Relaxed structures: Fm-3m PbTe(110) on F-43m ZnSe(110)

3 cells of PbTe(110) on 4 of ZnSe(110), with [1-1-2] along [1-10]; the film is strained by +0.2% and +0.2% in the plane and −0.1% along its normal. The learned potential PET-MAD placed the film on the substrate, for up to three pairs of terminations. DFT then relaxed up to 6 Å on each side of the interface, with the rest of the substrate held and the rest of the film rigid, and the same atoms of each slab alone.

The interface (30 Pb, 40 Se, 30 Te and 40 Zn atoms), relaxed in r2SCAN+rVV10:
140
Lattice="7.9828 0 0 0 11.2894 0 0 0 56" pbc="T T F"
Se 3.988 4.357 7.08
Se 7.98 4.357 7.08
Se 3.988 10.001 7.08
Se 7.98 10.001 7.08
Zn 1.991 3.236 7.713
Zn 5.983 3.236 7.713
Zn 1.991 8.88 7.713
Zn 5.983 8.88 7.713
Zn 0.001 5.633 9.149
Zn 3.992 5.633 9.149
Zn 0.001 11.277 9.149
Zn 3.992 11.277 9.149
Se 1.995 1.408 9.25
Se 5.987 1.408 9.25
Se 1.995 7.052 9.25
Se 5.987 7.052 9.25
Zn 1.997 2.833 11.249
Zn 5.989 2.833 11.249
Se 0.001 4.252 11.205
Se 3.992 4.252 11.205
Zn 1.997 8.478 11.249
Zn 5.989 8.478 11.249
Se 0.001 9.897 11.205
Se 3.992 9.897 11.205
Zn 0 0 13.219
Zn 3.991 0 13.219
Se 1.996 1.411 13.219
Se 5.987 1.411 13.219
Zn 0 5.645 13.219
Zn 3.991 5.645 13.219
Se 1.996 7.056 13.219
Se 5.987 7.056 13.219
Zn 1.996 2.822 15.214
Zn 5.987 2.822 15.214
Se 0 4.234 15.214
Se 3.991 4.234 15.214
Zn 1.996 8.467 15.214
Zn 5.987 8.467 15.214
Se 0 9.878 15.214
Se 3.991 9.878 15.214
Zn 0 0 17.21
Zn 3.991 0 17.21
Se 1.996 1.411 17.21
Se 5.987 1.411 17.21
Zn 0 5.645 17.21
Zn 3.991 5.645 17.21
Se 1.996 7.056 17.21
Se 5.987 7.056 17.21
Zn 1.996 2.822 19.206
Zn 5.987 2.822 19.206
Se 0 4.234 19.206
Se 3.991 4.234 19.206
Zn 1.996 8.467 19.206
Zn 5.987 8.467 19.206
Se 0 9.878 19.206
Se 3.991 9.878 19.206
Zn 0.001 0.005 21.175
Se 1.997 1.418 21.201
Se 5.997 1.417 21.211
Zn 4.015 5.652 21.168
Zn 7.954 5.66 21.188
Se 2.003 7.04 21.184
Se 5.975 7.103 21.236
Zn 4.002 11.286 21.234
Se 4.027 4.167 23.128
Se 0.035 9.805 23.129
Zn 1.966 2.855 23.194
Se 7.939 4.252 23.196
Zn 2.097 8.462 23.177
Zn 6 2.713 23.316
Zn 5.928 8.519 23.283
Se 3.98 9.976 23.305
Zn 0.038 0.348 24.628
Zn 4.034 5.992 24.623
Zn 0.049 6.049 24.793
Se 2.092 7.182 25.241
Se 6 1.354 25.315
Se 1.929 1.638 25.262
Se 5.98 7.16 25.326
Zn 3.869 0.136 25.381
Te 3.299 10.698 27.924
Pb 0.249 1.609 28.165
Te 5.835 3.48 28.194
Pb 5.814 8.944 28.225
Pb 2.998 5.325 28.252
Te 0.456 6.993 28.345
Pb 4.507 1.442 30.127
Te 1.854 3.282 30.267
Te 4.492 7.078 30.313
Pb 1.775 8.914 30.329
Te 7.175 10.841 30.34
Pb 7.113 5.163 30.393
Pb 0.502 1.44 32.717
Te 5.824 3.321 32.717
Pb 3.163 5.203 32.717
Te 0.502 7.084 32.717
Pb 5.824 8.966 32.717
Te 3.163 10.847 32.717
Pb 4.494 1.44 35.017
Te 1.833 3.321 35.017
Pb 7.154 5.203 35.017
Te 4.494 7.084 35.017
Pb 1.833 8.966 35.017
Te 7.154 10.847 35.017
Pb 0.502 1.44 37.316
Te 5.824 3.321 37.316
Pb 3.163 5.203 37.316
Te 0.502 7.084 37.316
Pb 5.824 8.966 37.316
Te 3.163 10.847 37.316
Pb 4.494 1.44 39.616
Te 1.833 3.321 39.616
Pb 7.154 5.203 39.616
Te 4.494 7.084 39.616
Pb 1.833 8.966 39.616
Te 7.154 10.847 39.616
Pb 0.502 1.44 41.916
Te 5.824 3.321 41.916
Pb 3.163 5.203 41.916
Te 0.502 7.084 41.916
Pb 5.824 8.966 41.916
Te 3.163 10.847 41.916
Pb 4.494 1.44 44.216
Te 1.833 3.321 44.216
Pb 7.154 5.203 44.216
Te 4.494 7.084 44.216
Pb 1.833 8.966 44.216
Te 7.154 10.847 44.216
Te 5.827 3.317 46.64
Te 0.505 7.08 46.64
Te 3.166 10.843 46.64
Pb 0.507 1.44 46.764
Pb 3.168 5.203 46.764
Pb 5.829 8.966 46.764
Pb 4.5 1.435 48.684
Pb 7.161 5.198 48.684
Pb 1.839 8.961 48.684
Te 1.832 3.32 48.858
Te 4.493 7.083 48.858
Te 7.154 10.846 48.858

The strained slab of Fm-3m PbTe(110) alone (30 Pb and 30 Te atoms), relaxed in r2SCAN+rVV10:
60
Lattice="7.9828 0 0 0 11.2894 0 0 0 34.56" pbc="T T F"
Te 5.759 3.367 6.895
Te 0.439 7.13 6.895
Te 3.097 10.892 6.893
Pb 0.633 1.347 7.056
Pb 3.296 5.111 7.059
Pb 5.957 8.875 7.058
Pb 4.478 1.452 8.998
Pb 7.139 5.215 8.998
Pb 1.817 8.979 8.999
Te 1.801 3.343 9.109
Te 4.463 7.106 9.109
Te 7.125 10.869 9.108
Pb 0.486 1.452 11.526
Te 5.808 3.333 11.526
Pb 3.147 5.215 11.526
Te 0.486 7.096 11.526
Pb 5.808 8.978 11.526
Te 3.147 10.86 11.526
Pb 4.478 1.452 13.825
Te 1.817 3.333 13.825
Pb 7.139 5.215 13.825
Te 4.478 7.096 13.825
Pb 1.817 8.978 13.825
Te 7.139 10.86 13.825
Pb 0.486 1.452 16.125
Te 5.808 3.333 16.125
Pb 3.147 5.215 16.125
Te 0.486 7.096 16.125
Pb 5.808 8.978 16.125
Te 3.147 10.86 16.125
Pb 4.478 1.452 18.425
Te 1.817 3.333 18.425
Pb 7.139 5.215 18.425
Te 4.478 7.096 18.425
Pb 1.817 8.978 18.425
Te 7.139 10.86 18.425
Pb 0.486 1.452 20.725
Te 5.808 3.333 20.725
Pb 3.147 5.215 20.725
Te 0.486 7.096 20.725
Pb 5.808 8.978 20.725
Te 3.147 10.86 20.725
Pb 4.478 1.452 23.025
Te 1.817 3.333 23.025
Pb 7.139 5.215 23.025
Te 4.478 7.096 23.025
Pb 1.817 8.978 23.025
Te 7.139 10.86 23.025
Te 5.811 3.329 25.449
Te 0.49 7.092 25.449
Te 3.151 10.855 25.449
Pb 0.491 1.452 25.573
Pb 3.153 5.215 25.573
Pb 5.813 8.978 25.573
Pb 4.484 1.447 27.493
Pb 7.145 5.21 27.493
Pb 1.823 8.973 27.493
Te 1.816 3.332 27.667
Te 4.477 7.095 27.667
Te 7.138 10.858 27.667
